Relaxed structures: Pm-3m ScRh3(100) on Fm-3m ThSe(100)

9 cells of ScRh3(100) on 8 of ThSe(100), with [001] along [001]; the film is strained by +1.5% and +1.5% in the plane and −1.7% along its normal. The learned potential PET-MAD placed the film on the substrate, for up to three pairs of terminations. DFT then relaxed up to 6 Å on each side of the interface, with the rest of the substrate held and the rest of the film rigid, and the same atoms of each slab alone.

The interface (81 Rh, 27 Sc, 32 Se and 32 Th atoms), relaxed in r2SCAN+rVV10:
172
Lattice="8.3811 8.3811 0 -8.3811 8.3811 0 0 0 34.56" pbc="T T F"
Se 0.02 4.12 6.543
Se -4.171 8.31 6.543
Se 0.02 8.31 6.543
Se 4.21 8.31 6.543
Se -4.171 12.501 6.543
Se 0.02 12.501 6.543
Se 4.21 12.501 6.543
Se 0.02 16.691 6.543
Th -2.075 6.213 7.149
Th 2.115 6.213 7.149
Th -6.266 10.403 7.149
Th -2.075 10.403 7.149
Th 2.115 10.403 7.149
Th 6.306 10.403 7.149
Th -2.075 14.594 7.149
Th 2.115 14.594 7.149
Th 0.011 4.158 9.637
Th -4.18 8.348 9.637
Th 0.011 8.348 9.637
Th 4.202 8.348 9.637
Th -4.18 12.539 9.637
Th 0.011 12.539 9.637
Th 4.201 12.539 9.637
Th 0.011 16.729 9.637
Se -2.083 6.253 10.003
Se 2.107 6.253 10.003
Se -6.274 10.444 10.003
Se -2.083 10.444 10.003
Se 2.107 10.444 10.003
Se 6.298 10.444 10.003
Se -2.083 14.634 10.003
Se 2.107 14.634 10.003
Th -2.082 2.095 12.838
Th 2.102 6.279 12.838
Th 2.102 10.476 12.838
Th -2.082 14.66 12.839
Se -4.18 4.187 12.861
Se 0.01 4.186 12.862
Th -6.273 6.285 12.858
Th -2.089 6.286 12.858
Se -8.371 8.377 12.861
Se -4.181 8.377 12.866
Se 0.009 8.377 12.861
Se 4.201 8.377 12.851
Th -6.272 10.47 12.858
Th -2.089 10.469 12.858
Se -4.181 12.567 12.861
Se 0.01 12.567 12.862
Se -2.054 2.119 15.712
Se 2.086 6.259 15.71
Se 2.086 10.502 15.71
Se -2.054 14.642 15.712
Se 2.103 2.104 15.751
Se -6.278 6.277 15.751
Se -2.072 6.279 15.752
Se -2.072 10.483 15.752
Th 0.015 4.191 16.547
Th 0.015 12.57 16.547
Th 4.209 4.253 16.822
Th 0.077 8.381 16.822
Th 8.332 8.381 16.823
Th 4.209 12.507 16.823
Th -4.174 8.381 16.918
Th 4.208 8.381 16.953
Rh 2.731 6.896 18.584
Rh 5.703 6.896 18.578
Rh 2.732 9.867 18.584
Rh 5.703 9.867 18.578
Rh -5.618 6.927 18.675
Rh -2.709 6.927 18.668
Rh -5.618 9.835 18.674
Rh -2.709 9.836 18.667
Rh 0.073 1.484 18.829
Rh 2.733 4.146 18.831
Rh -2.681 4.236 18.828
Rh -0.016 6.898 18.829
Rh -0.017 9.865 18.829
Rh -2.681 12.527 18.828
Rh 2.734 12.617 18.831
Rh 0.073 15.279 18.83
Rh 0.026 4.191 18.938
Rh 0.027 12.572 18.938
Sc -4.162 8.382 20.526
Rh 4.218 8.382 20.502
Rh -4.163 5.62 20.638
Sc 4.219 5.652 20.636
Rh -6.925 8.382 20.639
Rh -1.403 8.382 20.636
Sc 1.487 8.382 20.638
Sc 6.947 8.382 20.633
Rh -4.163 11.143 20.638
Sc 4.219 11.111 20.635
Rh -1.389 2.776 20.72
Rh 1.442 5.606 20.722
Rh 1.442 11.157 20.722
Rh -1.389 13.987 20.721
Sc 1.476 2.741 20.844
Sc -1.424 5.641 20.842
Sc -1.424 11.121 20.841
Sc 1.476 14.022 20.845
Rh 0.015 1.367 22.576
Rh -2.796 4.18 22.576
Rh 0.026 4.191 22.593
Rh 2.851 4.202 22.576
Rh -5.529 7.015 22.587
Rh -2.797 7.016 22.586
Rh 0.037 7.014 22.576
Rh 2.844 7.008 22.566
Rh 5.592 7.007 22.566
Rh -5.529 9.748 22.586
Rh -2.797 9.747 22.586
Rh 0.037 9.749 22.576
Rh 2.844 9.755 22.566
Rh 5.592 9.756 22.566
Rh -2.796 12.583 22.576
Rh 0.026 12.571 22.593
Rh 2.85 12.561 22.576
Rh 0.015 15.395 22.576
Rh -1.37 2.793 24.488
Sc 1.422 2.796 24.469
Rh -4.163 5.587 24.488
Sc -1.372 5.589 24.469
Rh 1.424 5.587 24.488
Sc 4.216 5.589 24.469
Rh -6.957 8.381 24.488
Sc -4.165 8.383 24.469
Rh -1.37 8.381 24.488
Sc 1.422 8.383 24.469
Rh 4.218 8.381 24.488
Sc 7.01 8.383 24.469
Rh -4.163 11.174 24.488
Sc -1.371 11.177 24.469
Rh 1.424 11.174 24.488
Sc 4.216 11.177 24.469
Rh -1.37 13.968 24.488
Sc 1.422 13.97 24.469
Rh 0.029 1.397 26.386
Rh -2.765 4.191 26.386
Rh 0.028 4.19 26.385
Rh 2.822 4.191 26.386
Rh -5.559 6.984 26.386
Rh -2.766 6.984 26.385
Rh 0.029 6.984 26.386
Rh 2.822 6.984 26.385
Rh 5.616 6.984 26.386
Rh -5.559 9.777 26.385
Rh -2.765 9.778 26.386
Rh 0.028 9.777 26.385
Rh 2.823 9.778 26.386
Rh 5.615 9.777 26.385
Rh -2.766 12.571 26.385
Rh 0.029 12.572 26.386
Rh 2.822 12.571 26.385
Rh 0.028 15.365 26.385
Rh -1.365 2.793 28.218
Rh -4.158 5.587 28.218
Rh 1.429 5.587 28.218
Rh -6.952 8.381 28.218
Rh -1.365 8.381 28.218
Rh 4.223 8.381 28.218
Rh -4.158 11.175 28.218
Rh 1.429 11.175 28.218
Rh -1.365 13.968 28.218
Sc 1.428 2.796 28.254
Sc -1.366 5.589 28.254
Sc 4.221 5.589 28.254
Sc -4.16 8.383 28.254
Sc 1.428 8.383 28.254
Sc 7.015 8.383 28.254
Sc -1.366 11.177 28.254
Sc 4.221 11.177 28.254
Sc 1.428 13.97 28.254

The strained slab of Pm-3m ScRh3(100) alone (81 Rh and 27 Sc atoms), relaxed in r2SCAN+rVV10:
108
Lattice="8.3811 8.3811 0 -8.3811 8.3811 0 0 0 22.4" pbc="T T F"
Rh 0.046 1.404 6.504
Rh -2.748 4.198 6.504
Rh 0.045 4.198 6.504
Rh 2.839 4.198 6.504
Rh -5.542 6.992 6.504
Rh -2.748 6.992 6.504
Rh 0.046 6.992 6.504
Rh 2.839 6.992 6.504
Rh 5.633 6.992 6.504
Rh -5.542 9.786 6.504
Rh -2.748 9.785 6.504
Rh 0.045 9.786 6.504
Rh 2.839 9.785 6.504
Rh 5.633 9.786 6.504
Rh -2.748 12.579 6.504
Rh 0.046 12.579 6.504
Rh 2.839 12.579 6.504
Rh 0.045 15.373 6.504
Rh -1.351 2.801 8.333
Sc 1.442 2.802 8.305
Rh -4.145 5.595 8.333
Sc -1.351 5.595 8.305
Rh 1.443 5.595 8.333
Sc 4.236 5.595 8.305
Rh -6.939 8.389 8.333
Sc -4.145 8.389 8.305
Rh -1.351 8.389 8.333
Sc 1.442 8.389 8.305
Rh 4.236 8.389 8.333
Sc 7.03 8.389 8.305
Rh -4.145 11.182 8.333
Sc -1.351 11.183 8.305
Rh 1.443 11.182 8.333
Sc 4.236 11.183 8.305
Rh -1.351 13.976 8.333
Sc 1.442 13.976 8.305
Rh 0.046 1.404 10.224
Rh -2.748 4.198 10.224
Rh 0.045 4.198 10.224
Rh 2.84 4.198 10.224
Rh -5.542 6.992 10.224
Rh -2.748 6.992 10.224
Rh 0.046 6.992 10.224
Rh 2.839 6.992 10.224
Rh 5.633 6.992 10.224
Rh -5.542 9.786 10.224
Rh -2.748 9.785 10.224
Rh 0.045 9.786 10.224
Rh 2.839 9.785 10.224
Rh 5.633 9.786 10.224
Rh -2.748 12.579 10.224
Rh 0.046 12.579 10.224
Rh 2.839 12.579 10.224
Rh 0.045 15.373 10.224
Rh -1.351 2.801 12.13
Sc 1.441 2.803 12.111
Rh -4.145 5.594 12.13
Sc -1.353 5.597 12.111
Rh 1.443 5.594 12.13
Sc 4.234 5.597 12.111
Rh -6.939 8.388 12.13
Sc -4.147 8.39 12.111
Rh -1.351 8.388 12.13
Sc 1.441 8.39 12.111
Rh 4.236 8.388 12.13
Sc 7.028 8.39 12.111
Rh -4.145 11.182 12.13
Sc -1.353 11.184 12.111
Rh 1.442 11.182 12.13
Sc 4.234 11.184 12.111
Rh -1.351 13.975 12.13
Sc 1.441 13.978 12.111
Rh 0.047 1.404 14.028
Rh -2.746 4.198 14.028
Rh 0.047 4.197 14.027
Rh 2.841 4.198 14.028
Rh -5.54 6.992 14.028
Rh -2.747 6.991 14.027
Rh 0.047 6.992 14.028
Rh 2.84 6.991 14.027
Rh 5.635 6.992 14.028
Rh -5.541 9.785 14.027
Rh -2.746 9.785 14.028
Rh 0.047 9.785 14.027
Rh 2.841 9.785 14.028
Rh 5.634 9.785 14.027
Rh -2.747 12.578 14.027
Rh 0.047 12.579 14.028
Rh 2.84 12.578 14.027
Rh 0.047 15.372 14.027
Rh -1.346 2.801 15.86
Sc 1.446 2.803 15.896
Rh -4.14 5.595 15.86
Sc -1.347 5.596 15.896
Rh 1.448 5.595 15.86
Sc 4.24 5.596 15.896
Rh -6.934 8.388 15.86
Sc -4.141 8.39 15.896
Rh -1.346 8.388 15.86
Sc 1.446 8.39 15.896
Rh 4.241 8.388 15.86
Sc 7.034 8.39 15.896
Rh -4.14 11.182 15.86
Sc -1.347 11.184 15.896
Rh 1.448 11.182 15.86
Sc 4.24 11.184 15.896
Rh -1.346 13.976 15.86
Sc 1.446 13.978 15.896

The interface (81 Rh, 27 Sc, 32 Se and 32 Th atoms), relaxed in r2SCAN+rVV10:
172
Lattice="8.3811 8.3811 0 -8.3811 8.3811 0 0 0 34.56" pbc="T T F"
Se 0.02 4.12 6.669
Se -4.171 8.31 6.669
Se 0.02 8.31 6.669
Se 4.21 8.31 6.669
Se -4.171 12.501 6.669
Se 0.02 12.501 6.669
Se 4.21 12.501 6.669
Se 0.02 16.691 6.669
Th -2.075 6.213 7.275
Th 2.115 6.213 7.275
Th -6.266 10.403 7.275
Th -2.075 10.403 7.275
Th 2.115 10.403 7.275
Th 6.306 10.403 7.275
Th -2.075 14.594 7.275
Th 2.115 14.594 7.275
Th 0.011 4.158 9.764
Th -4.18 8.348 9.764
Th 0.011 8.348 9.764
Th 4.202 8.348 9.764
Th -4.18 12.539 9.764
Th 0.011 12.539 9.764
Th 4.201 12.539 9.764
Th 0.011 16.729 9.764
Se -2.083 6.253 10.129
Se 2.107 6.253 10.129
Se -6.274 10.444 10.129
Se -2.083 10.444 10.129
Se 2.107 10.444 10.129
Se 6.298 10.444 10.129
Se -2.083 14.634 10.129
Se 2.107 14.634 10.129
Se -4.239 8.333 12.745
Se -8.306 8.384 12.745
Se -4.114 4.156 12.789
Se -0.063 4.167 12.792
Se -0.072 12.512 12.79
Se -4.108 12.595 12.794
Se 4.145 8.344 12.872
Se 0.047 8.37 12.871
Th 2.132 2.131 13.034
Th 2.085 14.582 13.022
Th 2.078 6.202 13.099
Th -2.105 6.314 13.124
Th -2.141 10.393 13.123
Th 6.31 10.391 13.125
Th 2.111 10.515 13.093
Th -2.038 14.714 13.117
Th -4.139 8.414 15.695
Th -0.066 16.688 15.693
Th 3.986 4.123 15.841
Th 0.177 4.176 15.836
Th 0.186 12.615 15.834
Th 4.032 12.581 15.83
Se -6.249 6.423 15.913
Se -6.337 10.3 15.934
Se 2.11 6.512 16.032
Se 2.092 10.255 16.032
Th -0.234 8.376 16.07
Th 4.436 8.391 16.074
Se -2.108 10.641 16.147
Se -2.104 14.476 16.137
Se -2.03 2.231 16.156
Se -2.142 6.145 16.159
Rh -0.675 2.857 18.243
Rh 2.086 5.436 18.232
Rh -3.514 5.524 18.24
Rh -6.265 8.388 18.19
Rh -3.523 11.209 18.225
Rh 2.106 11.311 18.239
Rh -0.669 13.936 18.216
Sc 2.09 2.726 18.504
Sc 2.099 14.036 18.49
Sc -0.731 5.622 18.638
Sc 4.918 5.613 18.628
Rh -0.622 8.382 18.58
Sc 2.099 8.374 18.596
Rh 4.824 8.38 18.579
Sc -0.723 11.147 18.63
Sc 4.925 11.139 18.635
Sc -3.432 8.369 18.752
Sc 7.641 8.394 18.759
Rh 0.712 1.402 20.321
Rh -2.094 4.19 20.334
Rh 0.7 4.165 20.291
Rh 3.493 4.158 20.282
Rh -4.898 6.98 20.312
Rh -4.893 9.779 20.314
Rh -2.093 12.572 20.32
Rh 0.702 12.604 20.279
Rh 3.492 12.599 20.285
Rh 0.712 15.362 20.311
Rh 0.75 6.941 20.355
Rh 3.449 6.938 20.352
Rh -2.092 6.956 20.389
Rh 6.291 6.953 20.381
Rh -2.093 9.808 20.382
Rh 0.749 9.823 20.352
Rh 3.447 9.819 20.354
Rh 6.288 9.807 20.389
Sc 2.1 2.794 22.233
Sc 2.096 13.969 22.231
Rh -0.684 2.795 22.256
Rh -3.504 5.586 22.254
Sc -0.683 5.566 22.256
Rh 2.1 5.57 22.259
Sc 4.881 5.563 22.251
Rh -6.283 8.38 22.251
Sc -3.514 8.382 22.257
Rh -0.689 8.384 22.266
Sc 2.098 8.382 22.266
Rh 4.885 8.379 22.265
Sc 7.71 8.379 22.257
Rh -3.501 11.175 22.252
Sc -0.684 11.2 22.251
Rh 2.095 11.192 22.258
Sc 4.877 11.197 22.254
Rh -0.684 13.967 22.251
Rh 0.701 1.397 24.148
Rh -2.092 4.191 24.148
Rh 0.7 4.191 24.149
Rh 3.495 4.191 24.148
Rh -4.886 6.984 24.148
Rh -2.093 6.984 24.149
Rh 0.701 6.984 24.148
Rh 3.494 6.984 24.149
Rh 6.289 6.984 24.148
Rh -4.887 9.778 24.149
Rh -2.092 9.778 24.148
Rh 0.7 9.778 24.149
Rh 3.495 9.778 24.148
Rh 6.288 9.778 24.149
Rh -2.093 12.572 24.149
Rh 0.701 12.572 24.148
Rh 3.494 12.572 24.149
Rh 0.7 15.365 24.149
Sc 2.1 2.797 26.045
Sc -0.694 5.591 26.045
Sc 4.893 5.591 26.045
Sc -3.488 8.385 26.045
Sc 2.1 8.385 26.045
Sc 7.687 8.385 26.045
Sc -0.694 11.179 26.045
Sc 4.893 11.179 26.045
Sc 2.1 13.972 26.045
Rh -0.695 2.793 26.07
Rh -3.489 5.587 26.07
Rh 2.098 5.587 26.07
Rh -6.283 8.381 26.07
Rh -0.695 8.381 26.07
Rh 4.892 8.381 26.07
Rh -3.489 11.174 26.07
Rh 2.098 11.174 26.07
Rh -0.695 13.968 26.07
Rh 0.706 1.394 27.852
Rh -2.087 4.188 27.852
Rh 0.701 4.188 27.852
Rh 3.5 4.188 27.852
Rh -4.881 6.982 27.852
Rh -2.093 6.981 27.852
Rh 0.706 6.982 27.852
Rh 3.495 6.981 27.852
Rh 6.294 6.982 27.852
Rh -4.886 9.775 27.852
Rh -2.087 9.776 27.852
Rh 0.701 9.775 27.852
Rh 3.5 9.776 27.852
Rh 6.288 9.775 27.852
Rh -2.093 12.569 27.852
Rh 0.706 12.569 27.852
Rh 3.495 12.569 27.852
Rh 0.701 15.362 27.852

The strained slab of Pm-3m ScRh3(100) alone (81 Rh and 27 Sc atoms), relaxed in r2SCAN+rVV10:
108
Lattice="8.3811 8.3811 0 -8.3811 8.3811 0 0 0 22.4" pbc="T T F"
Sc 2.083 2.804 6.466
Sc -0.71 5.598 6.466
Sc 4.877 5.598 6.466
Sc -3.504 8.391 6.466
Sc 2.083 8.391 6.466
Sc 7.671 8.391 6.466
Sc -0.71 11.185 6.466
Sc 4.877 11.185 6.466
Sc 2.083 13.979 6.466
Rh -0.71 2.803 6.579
Rh -3.504 5.597 6.579
Rh 2.083 5.597 6.579
Rh -6.298 8.391 6.579
Rh -0.71 8.391 6.579
Rh 4.877 8.391 6.579
Rh -3.504 11.185 6.579
Rh 2.083 11.185 6.579
Rh -0.71 13.978 6.579
Rh 0.686 1.407 8.372
Rh -2.107 4.2 8.372
Rh 0.686 4.2 8.372
Rh 3.48 4.2 8.372
Rh -4.901 6.994 8.372
Rh -2.107 6.994 8.372
Rh 0.687 6.994 8.372
Rh 3.48 6.994 8.372
Rh 6.274 6.994 8.372
Rh -4.901 9.788 8.372
Rh -2.107 9.788 8.372
Rh 0.686 9.788 8.372
Rh 3.48 9.788 8.372
Rh 6.274 9.788 8.372
Rh -2.107 12.581 8.372
Rh 0.687 12.581 8.372
Rh 3.48 12.581 8.372
Rh 0.686 15.375 8.372
Rh -0.711 2.804 10.31
Sc 2.083 2.804 10.291
Rh -3.505 5.597 10.31
Sc -0.711 5.598 10.291
Rh 2.083 5.597 10.31
Sc 4.877 5.598 10.291
Rh -6.298 8.391 10.31
Sc -3.505 8.391 10.291
Rh -0.711 8.391 10.31
Sc 2.083 8.391 10.291
Rh 4.877 8.391 10.31
Sc 7.67 8.391 10.291
Rh -3.505 11.185 10.31
Sc -0.711 11.185 10.291
Rh 2.083 11.185 10.31
Sc 4.877 11.185 10.291
Rh -0.711 13.978 10.31
Sc 2.083 13.979 10.291
Rh 0.686 1.407 12.191
Rh -2.108 4.201 12.191
Rh 0.685 4.201 12.192
Rh 3.48 4.201 12.191
Rh -4.901 6.994 12.191
Rh -2.108 6.994 12.192
Rh 0.686 6.994 12.191
Rh 3.479 6.994 12.192
Rh 6.273 6.994 12.191
Rh -4.902 9.788 12.192
Rh -2.108 9.788 12.191
Rh 0.685 9.788 12.192
Rh 3.48 9.788 12.191
Rh 6.273 9.788 12.192
Rh -2.109 12.582 12.192
Rh 0.686 12.582 12.191
Rh 3.479 12.582 12.192
Rh 0.685 15.375 12.192
Rh -0.711 2.803 14.114
Sc 2.084 2.808 14.088
Rh -3.504 5.597 14.114
Sc -0.709 5.601 14.088
Rh 2.083 5.597 14.114
Sc 4.878 5.601 14.088
Rh -6.298 8.391 14.114
Sc -3.503 8.395 14.088
Rh -0.711 8.391 14.114
Sc 2.084 8.395 14.088
Rh 4.877 8.391 14.114
Sc 7.672 8.395 14.088
Rh -3.504 11.184 14.114
Sc -0.709 11.189 14.088
Rh 2.083 11.184 14.114
Sc 4.878 11.189 14.088
Rh -0.711 13.978 14.114
Sc 2.084 13.982 14.088
Rh 0.691 1.405 15.895
Rh -2.103 4.198 15.895
Rh 0.686 4.197 15.896
Rh 3.485 4.198 15.895
Rh -4.896 6.992 15.895
Rh -2.108 6.991 15.896
Rh 0.691 6.992 15.895
Rh 3.479 6.991 15.896
Rh 6.278 6.992 15.895
Rh -4.902 9.785 15.896
Rh -2.103 9.786 15.895
Rh 0.686 9.785 15.896
Rh 3.485 9.786 15.895
Rh 6.273 9.785 15.896
Rh -2.108 12.579 15.896
Rh 0.691 12.579 15.895
Rh 3.479 12.579 15.896
Rh 0.686 15.372 15.896
